Relaxed structures from a DFT study of GaCl3 adsorbed on α-cristobalite SiO2(101) with 2.4 OSiMe3 and 2.4 OH per nm²

They can include metastable forms and reference structures, such as a clean host or a free molecule. Learned potentials proposed many of the starting structures, and made any amorphous part.

A slab (C12Cl3GaH48O64Si36), relaxed in r2SCAN+rVV10 with the first 40 atoms held:
164
Lattice="12.8567 0 0 -2.0524 12.6918 0 0 0 33" pbc="T T F"
H 7.08 2.814 5
H 3.353 5.987 5
H -0.375 9.16 5
H 8.755 12.333 5
H 1.73 0.184 5.474
H 10.859 3.357 5.474
H 7.132 6.53 5.474
H 3.405 9.703 5.474
O 5.86 1.102 6.332
O 2.133 4.275 6.332
O 11.262 7.448 6.332
O 7.535 10.621 6.332
Si 6.589 2.542 6.355
Si 2.862 5.715 6.355
Si -0.866 8.888 6.355
Si 8.264 12.061 6.355
Si 2.254 0.294 6.843
O 9.267 0.518 6.773
Si 11.383 3.467 6.843
O 5.539 3.691 6.773
Si 7.656 6.64 6.843
O 1.812 6.864 6.773
Si 3.929 9.813 6.843
O 10.941 10.037 6.773
O 0 2.816 6.898
O 9.129 5.989 6.898
O 5.402 9.162 6.898
O 1.675 12.335 6.898
Si 5.232 0.017 7.345
O 2.383 1.84 7.29
Si 1.505 3.19 7.345
O 11.512 5.013 7.29
Si 10.634 6.363 7.345
O 7.785 8.186 7.29
Si 6.907 9.536 7.345
O 4.058 11.358 7.29
O 7.806 2.577 7.414
O 4.078 5.75 7.414
O 0.351 8.923 7.414
O 9.48 12.096 7.414
Si 9.105 1.723 7.835
Si 5.378 4.894 7.84
Si 1.648 8.067 7.836
Si 10.777 11.234 7.849
O 10.414 2.668 7.865
O 6.683 5.845 7.863
O 2.955 9.016 7.864
O -0.778 12.195 7.868
O 5.252 0.621 8.85
O 10.683 6.997 8.829
O 6.95 10.161 8.841
O 1.508 3.783 8.866
O 8.898 1.123 9.312
O 5.192 4.284 9.318
O 1.429 7.453 9.306
O 10.582 10.638 9.338
O 9.786 4.965 10.214
O 5.969 8.153 10.186
O 2.18 11.347 10.243
Si 4.886 0.129 10.35
Si 10.348 6.478 10.321
Si 6.579 9.643 10.329
O 0.608 1.83 10.357
Si 1.223 3.336 10.394
O 3.701 6.909 10.545
O 11.138 0.602 10.621
O 7.468 3.803 10.609
Si 5.941 4.3 10.749
Si 2.203 7.472 10.721
O -0.072 10.07 10.713
Si 9.607 1.124 10.755
Si -1.594 10.582 10.804
O 3.799 1.118 11.022
O 9.204 7.407 10.976
O 5.468 10.599 11.007
O 0.117 4.263 11.135
Si 12.602 0.803 11.229
Si 8.937 4.038 11.241
O 11.679 6.549 11.223
Si 5.152 7.191 11.201
O 6.204 0.148 11.274
O 2.562 3.389 11.284
O 2.252 8.968 11.327
O 7.874 9.65 11.28
Si 1.42 10.355 11.278
O 9.681 2.609 11.391
O 5.94 5.793 11.375
O -1.567 12.092 11.437
O 8.79 0.134 11.703
O 5.16 3.284 11.715
O 1.414 6.495 11.722
O 10.432 9.599 11.759
Si 3.768 2.484 11.889
Si 0.02 5.703 11.897
Si 9.063 8.744 11.89
Si 5.378 11.97 11.871
O 8.912 4.679 12.725
O 5.039 7.842 12.679
O 12.496 1.444 12.79
H 8.56 5.566 12.846
H 4.74 8.754 12.761
O 1.429 10.942 12.779
H 12.208 2.367 12.875
H 0.742 11.533 13.107
H -0.087 8.572 13.265
O 3.552 2.174 13.449
O 8.768 8.273 13.384
O 5.166 11.617 13.418
H 6.505 1.972 13.472
O -0.225 5.507 13.47
H 3.968 5.283 13.617
Cl 8.766 11.591 13.805
H 8.206 1.737 13.899
H 11.15 8.242 13.874
H 5.44 4.457 14.133
C -0.653 8.252 14.144
C 7.179 1.636 14.264
H 2.349 7.167 14.269
H 1.115 3.847 14.389
C 4.419 4.707 14.429
Ga 12.182 0.394 14.481
H 7.175 5.893 14.642
H 6.5 9.881 14.648
Si -0.022 6.607 14.728
H 2.349 12.611 14.68
Si 3.48 3.145 14.812
Si 4.838 12.553 14.773
H 5.775 8.281 14.858
H -0.511 9.021 14.908
Si 8.225 8.106 14.95
Cl -0.777 12.334 14.98
H 7.082 2.326 15.104
H 8.866 5.672 15.109
C 1.772 6.868 15.147
H 2.977 11.019 15.097
C 1.684 3.378 15.192
C 6.583 8.936 15.184
H 4.475 5.365 15.3
C 7.98 6.287 15.268
C 3.107 12.091 15.267
H 1.26 2.395 15.395
H 2.257 6.004 15.594
Cl 11.284 1.924 15.67
H 9.779 9.821 15.849
H 1.83 7.691 15.867
H 7.028 12.14 15.902
H 10.839 5.816 15.966
H 1.539 3.97 16.097
C 9.478 8.812 16.133
H 5.255 2.065 16.23
C -0.949 5.895 16.171
H 10.375 8.199 16.206
H 6.444 9.143 16.248
C 5.978 12.168 16.191
C 4.206 2.34 16.32
H 7.666 6.149 16.307
H 2.924 12.291 16.323
H -0.587 4.891 16.398
H 3.637 1.457 16.612
H 5.724 11.227 16.679
H 7.912 0.274 16.93
H 4.123 3.068 17.133
H -0.822 6.511 17.065
H 9.029 8.863 17.129

A slab (C12Cl3GaH48O64Si36), relaxed in r2SCAN+rVV10 with the first 40 atoms held:
164
Lattice="12.8567 0 0 -2.0524 12.6918 0 0 0 33" pbc="T T F"
H 7.08 2.814 5
H 3.353 5.987 5
H -0.375 9.16 5
H 8.755 12.333 5
H 1.73 0.184 5.474
H 10.859 3.357 5.474
H 7.132 6.53 5.474
H 3.405 9.703 5.474
O 5.86 1.102 6.332
O 2.133 4.275 6.332
O 11.262 7.448 6.332
O 7.535 10.621 6.332
Si 6.589 2.542 6.355
Si 2.862 5.715 6.355
Si -0.866 8.888 6.355
Si 8.264 12.061 6.355
Si 2.254 0.294 6.843
O 9.267 0.518 6.773
Si 11.383 3.467 6.843
O 5.539 3.691 6.773
Si 7.656 6.64 6.843
O 1.812 6.864 6.773
Si 3.929 9.813 6.843
O 10.941 10.037 6.773
O 0 2.816 6.898
O 9.129 5.989 6.898
O 5.402 9.162 6.898
O 1.675 12.335 6.898
Si 5.232 0.017 7.345
O 2.383 1.84 7.29
Si 1.505 3.19 7.345
O 11.512 5.013 7.29
Si 10.634 6.363 7.345
O 7.785 8.186 7.29
Si 6.907 9.536 7.345
O 4.058 11.358 7.29
O 7.806 2.577 7.414
O 4.078 5.75 7.414
O 0.351 8.923 7.414
O 9.48 12.096 7.414
Si 9.104 1.72 7.84
Si 5.376 4.892 7.845
Si 1.648 8.07 7.835
O 10.41 2.671 7.867
O 6.682 5.844 7.866
O 2.958 9.015 7.865
Si 10.778 11.234 7.853
O -0.774 12.19 7.865
O 5.285 0.631 8.839
O 10.681 6.993 8.832
O 6.96 10.152 8.841
O 1.501 3.808 8.852
O 8.891 1.12 9.319
O 5.173 4.293 9.329
O 1.416 7.487 9.315
O 10.586 10.636 9.342
O 9.628 5.063 10.241
O 5.901 8.211 10.233
O 2.109 11.397 10.214
Si 4.837 0.17 10.319
O 0.473 1.889 10.284
Si 10.265 6.549 10.326
Si 6.523 9.7 10.328
Si 1.108 3.373 10.363
O 3.644 6.937 10.61
O 11.084 0.574 10.706
O 7.377 3.773 10.707
Si 2.149 7.523 10.748
Si 9.581 1.154 10.775
Si 5.865 4.324 10.789
O -0.113 10.081 10.787
Si -1.617 10.668 10.824
O 3.732 1.202 10.885
O 9.156 7.568 10.904
O 5.398 10.712 10.896
O 0.027 4.373 11.04
Si 5.103 7.227 11.24
O 6.098 0.203 11.323
Si 12.559 0.882 11.293
O 2.419 3.421 11.309
Si 8.866 4.067 11.268
O 11.552 6.601 11.294
O 7.769 9.748 11.346
Si 1.391 10.412 11.286
O 9.661 2.663 11.359
O 5.902 5.831 11.384
O 2.222 9.025 11.354
O -1.526 12.188 11.38
O 1.312 6.582 11.739
O 8.703 0.228 11.754
Si 3.645 2.509 11.826
O 5.009 3.373 11.771
O 10.339 9.766 11.812
Si 5.308 12.024 11.841
Si -0.066 5.751 11.89
Si 9.005 8.853 11.884
O 5.004 7.847 12.734
O 12.52 1.505 12.789
O 8.865 4.675 12.768
H 4.652 8.735 12.848
O 1.442 11.058 12.775
H 8.5 5.553 12.912
H 1.007 11.904 12.915
H 11.849 2.168 12.998
H 0.03 8.606 13.213
O 3.396 2.016 13.342
O 8.731 8.324 13.367
O 5.122 11.567 13.369
O -0.258 5.521 13.474
H 7.655 1.944 13.817
H 11.261 8.337 13.83
H 5.926 1.612 13.953
C -0.539 8.31 14.096
H 4.013 4.97 14.171
H 2.441 6.92 14.231
H 0.948 3.81 14.409
C 6.887 1.5 14.458
H 6.325 9.698 14.505
H 5.328 3.934 14.725
Si 0.011 6.641 14.697
H 7.691 12.628 14.652
H 0.969 2.07 14.75
Si 3.227 2.705 14.836
H 7.261 5.863 14.75
Si 5.243 12.406 14.808
C 4.292 4.224 14.918
Si 8.214 8.138 14.934
H -0.365 9.075 14.858
Cl 10.673 2.907 14.955
H 5.749 8.114 15.011
C 1.383 3.046 15.05
H 8.991 5.74 15.099
C 1.824 6.728 15.111
C 6.519 8.865 15.181
C 8.088 6.317 15.305
H 6.867 2.087 15.38
C 6.992 12.346 15.443
H 3.042 11.561 15.531
H 2.183 5.816 15.589
H 1.987 7.55 15.814
H 9.578 10.023 15.756
H 7.292 11.373 15.829
H 4.251 4.701 15.899
Cl 10.641 12.595 15.874
H 3.091 0.535 15.999
H 10.874 5.963 16.034
C 4.048 11.562 15.954
C 3.649 1.464 16.143
Ga 12.156 1.944 16.146
H 1.237 3.306 16.105
H 10.405 8.497 16.063
C 9.43 8.984 16.056
H 4.349 10.521 16.09
H 4.711 1.223 16.157
C -0.915 6.089 16.209
H 6.422 9.231 16.206
H 9.158 0.382 16.251
H 7.856 6.193 16.367
H -0.532 5.143 16.595
H 4.008 12.031 16.939
H -0.789 6.832 17.002
H 3.381 1.855 17.128
H 9.051 8.987 17.081
Cl 12.362 2.661 18.144

A slab (C12H48O64Si36), relaxed in r2SCAN+rVV10 with the first 40 atoms held:
160
Lattice="12.8567 0 0 -2.0524 12.6918 0 0 0 29" pbc="T T F"
H 7.08 2.814 5
H 3.353 5.987 5
H -0.375 9.16 5
H 8.755 12.333 5
H 1.73 0.184 5.474
H 10.859 3.357 5.474
H 7.132 6.53 5.474
H 3.405 9.703 5.474
O 5.86 1.102 6.332
O 2.133 4.275 6.332
O 11.262 7.448 6.332
O 7.535 10.621 6.332
Si 6.589 2.542 6.355
Si 2.862 5.715 6.355
Si -0.866 8.888 6.355
Si 8.264 12.061 6.355
Si 2.254 0.294 6.843
O 9.267 0.518 6.773
Si 11.383 3.467 6.843
O 5.539 3.691 6.773
Si 7.656 6.64 6.843
O 1.812 6.864 6.773
Si 3.929 9.813 6.843
O 10.941 10.037 6.773
O 0 2.816 6.898
O 9.129 5.989 6.898
O 5.402 9.162 6.898
O 1.675 12.335 6.898
Si 5.232 0.017 7.345
O 2.383 1.84 7.29
Si 1.505 3.19 7.345
O 11.512 5.013 7.29
Si 10.634 6.363 7.345
O 7.785 8.186 7.29
Si 6.907 9.536 7.345
O 4.058 11.358 7.29
O 7.806 2.577 7.414
O 4.078 5.75 7.414
O 0.351 8.923 7.414
O 9.48 12.096 7.414
Si 9.104 1.722 7.835
Si 5.377 4.891 7.847
Si 1.649 8.069 7.839
O 10.411 2.671 7.866
O 6.681 5.845 7.866
O 2.957 9.016 7.865
Si 10.778 11.235 7.854
O -0.774 12.19 7.865
O 5.281 0.634 8.836
O 10.676 7.001 8.828
O 6.936 10.15 8.847
O 1.52 3.801 8.851
O 8.88 1.123 9.31
O 5.18 4.295 9.334
O 1.43 7.486 9.324
O 10.587 10.64 9.344
O 9.61 5.066 10.217
O 2.121 11.405 10.235
Si 4.839 0.185 10.321
O 0.488 1.886 10.3
Si 10.25 6.55 10.317
O 5.879 8.223 10.259
Si 6.51 9.709 10.341
Si 1.123 3.37 10.359
O 11.094 0.576 10.652
O 7.375 3.766 10.731
O 3.634 6.936 10.671
Si 9.598 1.161 10.751
Si 5.863 4.322 10.799
Si 2.137 7.526 10.772
O -0.11 10.097 10.788
Si -1.62 10.668 10.828
O 3.732 1.214 10.884
O 9.138 7.564 10.899
O 5.399 10.72 10.942
O 0.022 4.376 10.989
O 6.111 0.23 11.312
Si 12.549 0.882 11.293
O 9.685 2.671 11.332
O 2.416 3.429 11.323
Si 8.874 4.066 11.258
O 11.534 6.597 11.287
Si 5.104 7.226 11.274
O 7.773 9.755 11.341
Si 1.39 10.423 11.301
O 5.912 5.832 11.389
O 2.209 9.029 11.373
O -1.554 12.18 11.406
O 8.726 0.241 11.736
Si 3.64 2.509 11.847
O 5.001 3.38 11.78
O 1.281 6.593 11.76
O 10.347 9.746 11.808
Si 5.317 12.061 11.849
Si -0.084 5.736 11.866
Si 9.001 8.851 11.875
O 12.447 1.486 12.795
O 8.912 4.676 12.76
O 5.048 7.832 12.778
O 1.43 11.061 12.793
H 12.068 2.363 12.908
H 8.461 5.51 12.923
H 4.667 8.707 12.903
H 1.08 11.949 12.921
O 3.393 1.994 13.349
O -0.306 5.409 13.424
O 8.731 8.334 13.366
H 0.018 8.495 13.435
O 5.142 11.69 13.402
H 7.665 2.134 13.634
H 11.184 8.212 13.848
H 5.978 1.73 13.953
H 3.874 4.963 14.16
C -0.654 8.144 14.224
H 9.893 0.339 14.282
H 6.402 9.876 14.333
C 6.987 1.685 14.365
H 0.933 3.623 14.4
H 6.867 6.048 14.403
H 2.264 6.82 14.532
H 5.249 3.993 14.683
Si -0.168 6.427 14.746
Si 5.451 12.628 14.753
Si 3.186 2.673 14.859
C 4.206 4.233 14.902
Si 8.096 8.133 14.883
H 0.844 1.985 15.047
C 1.37 2.939 15.129
H 8.467 5.637 15.059
C 7.639 6.344 15.121
H -0.555 8.845 15.056
C 6.551 9.141 15.124
C 7.276 12.643 15.133
H 5.67 8.499 15.15
H 7.02 2.313 15.259
C 1.592 6.517 15.339
H 7.676 11.66 15.383
H 1.955 5.577 15.749
H 10.555 5.644 15.729
H 3.404 11.774 15.822
H 4.171 4.718 15.88
H 9.673 9.72 15.931
H 3.332 0.475 15.979
H 9.52 0.614 15.981
H 4.862 1.345 16.128
C 3.78 1.46 16.133
H 1.185 3.341 16.128
C 11.596 5.679 16.052
H 7.192 6.235 16.114
H 1.663 7.275 16.125
H 10.256 8.068 16.136
C 9.363 8.69 16.128
H 6.609 9.678 16.073
C 4.448 11.871 16.124
H 11.913 4.653 16.252
H 4.814 10.874 16.368
H 11.643 6.234 16.992
H 4.482 12.476 17.033
H 3.485 1.801 17.129
H 8.924 8.661 17.129
